Relaxed structures from a DFT study of P at the coincidence interface of Mo(110) with Ti-terminated TiN(111)

They can include metastable forms and reference structures, such as a clean host or a free molecule. Learned potentials proposed many of the starting structures, and made any amorphous part.

A slab (Mo84N39PTi52, net moment 8.1 μB), relaxed in r2SCAN with the first 40 atoms held:
176
Lattice="7.2762 2.5725 0 -1.819 12.8626 0 0 0 33.65" pbc="T T F"
N 1.835 0.884 12.577
N 0.319 3.456 12.578
N 3.259 3.461 12.578
N 6.189 3.461 12.577
N 1.681 6.017 12.583
N 4.643 6.024 12.578
N 0.082 8.575 12.595
N 3.031 8.578 12.595
N 5.992 8.583 12.59
N -1.424 11.161 12.583
N 1.496 11.155 12.588
N 4.421 11.15 12.592
N 2.935 13.741 12.579
Ti 1.846 2.611 13.77
Ti 4.768 2.605 13.777
Ti 0.226 5.182 13.75
Ti 3.209 5.189 13.752
Ti 6.176 5.189 13.76
Ti 1.546 7.737 13.759
Ti 4.521 7.745 13.751
Ti -0.001 10.304 13.781
Ti 2.92 10.304 13.777
Ti 5.861 10.306 13.769
Ti -1.424 12.889 13.78
Ti 1.472 12.885 13.781
Ti 4.369 12.88 13.781
Mo 1.382 1.33 16.116
Mo 5.931 3.897 16.137
Mo -0.294 6.532 16.12
Mo 2.426 6.517 16.117
Mo 5.132 6.501 16.129
Mo -1.203 9.114 16.118
Mo 1.534 9.121 16.127
Mo 4.26 9.118 16.127
Mo 0.562 11.66 16.099
Mo 3.323 11.675 16.106
Mo 2.311 14.204 16.103
Mo 5.072 14.217 16.098
Mo 0.544 3.909 16.151
Mo 3.229 3.897 16.155
Ti 1.795 2.604 6.5
Ti 4.732 2.603 6.501
Ti 0.252 5.179 6.5
Ti 3.193 5.178 6.5
Ti 6.132 5.177 6.5
Ti 1.647 7.751 6.501
Ti 4.588 7.751 6.5
Ti 0.105 10.322 6.502
Ti 3.043 10.323 6.502
Ti 5.983 10.323 6.502
Ti -1.427 12.893 6.501
Ti 1.509 12.894 6.502
Ti 4.445 12.894 6.502
N 0.342 1.745 7.636
N 3.278 1.745 7.637
N 1.742 4.319 7.634
N 4.68 4.319 7.634
N 0.196 6.889 7.636
N 3.137 6.89 7.635
N 6.078 6.891 7.634
N 1.591 9.459 7.639
N 4.531 9.46 7.638
N 0.055 12.033 7.64
N 2.991 12.032 7.641
N 5.929 12.031 7.64
N 4.395 14.606 7.639
Ti 1.824 0.884 8.855
Ti 0.289 3.459 8.851
Ti 3.228 3.459 8.852
Ti 6.165 3.458 8.854
Ti 1.683 6.029 8.853
Ti 4.625 6.031 8.851
Ti 0.136 8.598 8.857
Ti 3.076 8.599 8.856
Ti 6.017 8.601 8.854
Ti -1.401 11.171 8.857
Ti 1.536 11.17 8.858
Ti 4.473 11.169 8.858
Ti 2.94 13.745 8.857
N 1.789 2.6 10.114
N 4.723 2.6 10.116
N 0.242 5.168 10.114
N 3.186 5.169 10.113
N 6.127 5.171 10.113
N 1.625 7.738 10.118
N 4.571 7.739 10.116
N 0.079 10.311 10.122
N 3.017 10.31 10.122
N 5.958 10.31 10.121
N -1.441 12.889 10.118
N 1.49 12.887 10.12
N 4.422 12.885 10.121
Ti 0.354 1.743 11.386
Ti 3.289 1.742 11.386
Ti 1.744 4.31 11.38
Ti 4.69 4.313 11.383
Ti 0.168 6.868 11.377
Ti 3.118 6.873 11.375
Ti 6.07 6.878 11.377
Ti 1.562 9.44 11.381
Ti 4.5 9.439 11.379
Ti 0.05 12.024 11.383
Ti 2.977 12.02 11.382
Ti 5.905 12.016 11.381
Ti 4.4 14.601 11.385
Mo -0.367 2.646 18.349
Mo 2.362 2.64 18.343
Mo 5.093 2.642 18.331
Mo 0.579 7.798 18.343
Mo -0.346 10.374 18.319
Mo 2.389 10.374 18.324
Mo 5.123 10.372 18.329
Mo -1.271 12.935 18.322
Mo 1.462 12.94 18.315
Mo 4.196 12.944 18.317
Mo 1.464 5.223 18.369
Mo 4.185 5.222 18.365
Mo 3.304 7.796 18.357
Mo 6.024 7.798 18.37
Mo 1.465 1.363 20.557
Mo 0.561 3.932 20.573
Mo 3.286 3.932 20.567
Mo 6.015 3.931 20.567
Mo -0.355 6.51 20.566
Mo 2.377 6.512 20.574
Mo 5.109 6.506 20.571
Mo -1.256 9.082 20.559
Mo 1.471 9.084 20.56
Mo 4.196 9.088 20.567
Mo 0.561 11.655 20.555
Mo 3.292 11.655 20.553
Mo 2.374 14.222 20.558
Mo 5.104 14.226 20.552
Mo 2.38 2.647 22.801
Mo -0.347 2.65 22.802
Mo 5.101 2.653 22.788
Mo 1.467 5.224 22.801
Mo 4.198 5.224 22.801
Mo 0.559 7.801 22.803
Mo 3.295 7.793 22.792
Mo 6.017 7.799 22.802
Mo -0.351 10.369 22.778
Mo 2.378 10.368 22.793
Mo 5.105 10.369 22.8
Mo -1.259 12.936 22.799
Mo 1.469 12.94 22.796
Mo 4.197 12.942 22.792
Mo 1.49 1.362 25.047
Mo 0.561 3.936 25.047
Mo 3.291 3.935 25.038
Mo 6.02 3.941 25.036
Mo 2.376 6.504 25.04
Mo 5.106 6.509 25.039
Mo -1.273 9.093 25.046
Mo 1.449 9.057 24.999
Mo 0.572 11.646 25.043
Mo 3.288 11.657 25.029
Mo 2.389 14.224 25.047
Mo 5.126 14.254 24.995
Mo -0.371 6.511 25.05
Mo 4.186 9.087 25.051
Mo 0.538 7.792 27.145
Mo -0.352 10.369 27.148
Mo -1.239 12.946 27.144
Mo 2.395 2.646 27.171
Mo -0.345 2.658 27.166
Mo 5.106 2.672 27.157
Mo 1.471 5.217 27.165
Mo 4.202 5.224 27.166
Mo 3.291 7.777 27.156
Mo 6.005 7.801 27.171
Mo 2.328 10.292 27.184
Mo 5.07 10.383 27.245
Mo 1.505 12.929 27.245
Mo 4.243 13.02 27.183
P 3.29 11.654 28.872

A slab (Mo83N39PTi52, net moment 8.1 μB), relaxed in r2SCAN with the first 40 atoms held:
175
Lattice="7.2762 2.5725 0 -1.819 12.8626 0 0 0 33.65" pbc="T T F"
N 1.835 0.884 12.577
N 0.319 3.456 12.578
N 3.259 3.461 12.578
N 6.189 3.461 12.577
N 1.681 6.017 12.583
N 4.643 6.024 12.578
N 0.082 8.575 12.595
N 3.031 8.578 12.595
N 5.992 8.583 12.59
N -1.424 11.161 12.583
N 1.496 11.155 12.588
N 4.421 11.15 12.592
N 2.935 13.741 12.579
Ti 1.846 2.611 13.77
Ti 4.768 2.605 13.777
Ti 0.226 5.182 13.75
Ti 3.209 5.189 13.752
Ti 6.176 5.189 13.76
Ti 1.546 7.737 13.759
Ti 4.521 7.745 13.751
Ti -0.001 10.304 13.781
Ti 2.92 10.304 13.777
Ti 5.861 10.306 13.769
Ti -1.424 12.889 13.78
Ti 1.472 12.885 13.781
Ti 4.369 12.88 13.781
Mo 1.382 1.33 16.116
Mo 5.931 3.897 16.137
Mo -0.294 6.532 16.12
Mo 2.426 6.517 16.117
Mo 5.132 6.501 16.129
Mo -1.203 9.114 16.118
Mo 1.534 9.121 16.127
Mo 4.26 9.118 16.127
Mo 0.562 11.66 16.099
Mo 3.323 11.675 16.106
Mo 2.311 14.204 16.103
Mo 5.072 14.217 16.098
Mo 0.544 3.909 16.151
Mo 3.229 3.897 16.155
Ti 1.795 2.604 6.5
Ti 4.732 2.603 6.501
Ti 0.252 5.179 6.499
Ti 3.193 5.178 6.499
Ti 6.132 5.177 6.5
Ti 1.647 7.751 6.501
Ti 4.588 7.751 6.5
Ti 0.105 10.322 6.502
Ti 3.043 10.323 6.502
Ti 5.983 10.323 6.502
Ti -1.427 12.893 6.501
Ti 1.509 12.893 6.502
Ti 4.445 12.894 6.502
N 0.342 1.745 7.635
N 3.278 1.745 7.637
N 1.742 4.319 7.634
N 4.68 4.319 7.634
N 0.196 6.888 7.636
N 3.137 6.89 7.635
N 6.078 6.891 7.634
N 1.591 9.459 7.639
N 4.531 9.46 7.638
N 0.055 12.033 7.64
N 2.991 12.032 7.641
N 5.929 12.031 7.64
N 4.395 14.606 7.639
Ti 1.824 0.884 8.855
Ti 0.289 3.459 8.851
Ti 3.228 3.459 8.852
Ti 6.165 3.458 8.854
Ti 1.683 6.029 8.852
Ti 4.625 6.031 8.851
Ti 0.136 8.598 8.857
Ti 3.076 8.599 8.855
Ti 6.017 8.601 8.854
Ti -1.401 11.171 8.857
Ti 1.536 11.17 8.858
Ti 4.473 11.169 8.858
Ti 2.94 13.745 8.856
N 1.789 2.6 10.114
N 4.723 2.6 10.116
N 0.242 5.168 10.114
N 3.186 5.169 10.113
N 6.127 5.171 10.113
N 1.625 7.738 10.118
N 4.571 7.739 10.116
N 0.079 10.311 10.122
N 3.017 10.31 10.122
N 5.957 10.31 10.121
N -1.441 12.889 10.118
N 1.49 12.887 10.12
N 4.422 12.885 10.121
Ti 0.354 1.742 11.386
Ti 3.289 1.742 11.386
Ti 1.744 4.31 11.38
Ti 4.69 4.313 11.383
Ti 0.168 6.869 11.377
Ti 3.117 6.873 11.375
Ti 6.07 6.878 11.376
Ti 1.562 9.44 11.381
Ti 4.5 9.439 11.379
Ti 0.05 12.024 11.383
Ti 2.976 12.02 11.382
Ti 5.905 12.016 11.381
Ti 4.399 14.601 11.385
Mo -0.369 2.649 18.349
Mo 2.362 2.642 18.345
Mo 5.093 2.644 18.331
Mo 0.58 7.797 18.346
Mo -0.346 10.375 18.314
Mo 2.39 10.374 18.326
Mo 5.125 10.37 18.33
Mo -1.271 12.936 18.324
Mo 1.463 12.94 18.313
Mo 4.196 12.945 18.316
Mo 1.465 5.224 18.371
Mo 4.185 5.22 18.367
Mo 3.306 7.794 18.355
Mo 6.024 7.799 18.373
Mo 3.292 11.653 20.549
Mo 5.106 14.227 20.549
Mo 1.463 1.367 20.554
Mo 0.561 3.934 20.576
Mo 3.288 3.935 20.571
Mo 6.015 3.932 20.57
Mo -0.351 6.511 20.572
Mo 2.38 6.51 20.576
Mo 5.109 6.508 20.578
Mo -1.254 9.083 20.556
Mo 1.471 9.079 20.554
Mo 4.196 9.087 20.57
Mo 0.561 11.654 20.556
Mo 2.373 14.226 20.556
Mo -0.348 2.65 22.808
Mo 2.381 2.645 22.808
Mo 5.107 2.655 22.788
Mo 1.47 5.225 22.806
Mo 4.199 5.226 22.81
Mo 0.56 7.803 22.807
Mo 3.289 7.799 22.806
Mo 6.018 7.796 22.808
Mo -0.343 10.37 22.777
Mo 2.382 10.371 22.788
Mo 5.11 10.365 22.788
Mo -1.26 12.939 22.789
Mo 1.463 12.94 22.778
Mo 4.198 12.941 22.774
Mo 1.465 1.346 25.043
Mo 3.289 3.934 25.047
Mo 6.016 3.93 25.046
Mo -0.349 6.514 25.047
Mo -1.271 9.102 25.021
Mo 1.475 9.102 25.043
Mo 4.2 9.091 25.047
Mo 0.561 11.656 25.028
Mo 3.287 11.657 24.999
Mo 2.393 14.211 25.021
Mo 5.11 14.227 24.998
Mo 0.56 3.935 25.052
Mo 2.381 6.513 25.053
Mo 5.108 6.51 25.059
Mo 5.101 2.584 27.123
Mo -0.373 10.364 27.125
Mo 5.115 10.438 27.122
Mo 1.494 12.947 27.126
P 4.198 12.942 27.127
Mo -0.349 2.626 27.167
Mo 2.371 2.629 27.155
Mo 1.472 5.225 27.171
Mo 4.203 5.221 27.171
Mo 0.57 7.82 27.154
Mo 3.291 7.824 27.167
Mo 6.017 7.802 27.171
Mo 2.365 10.389 27.168
Mo -1.244 12.923 27.166
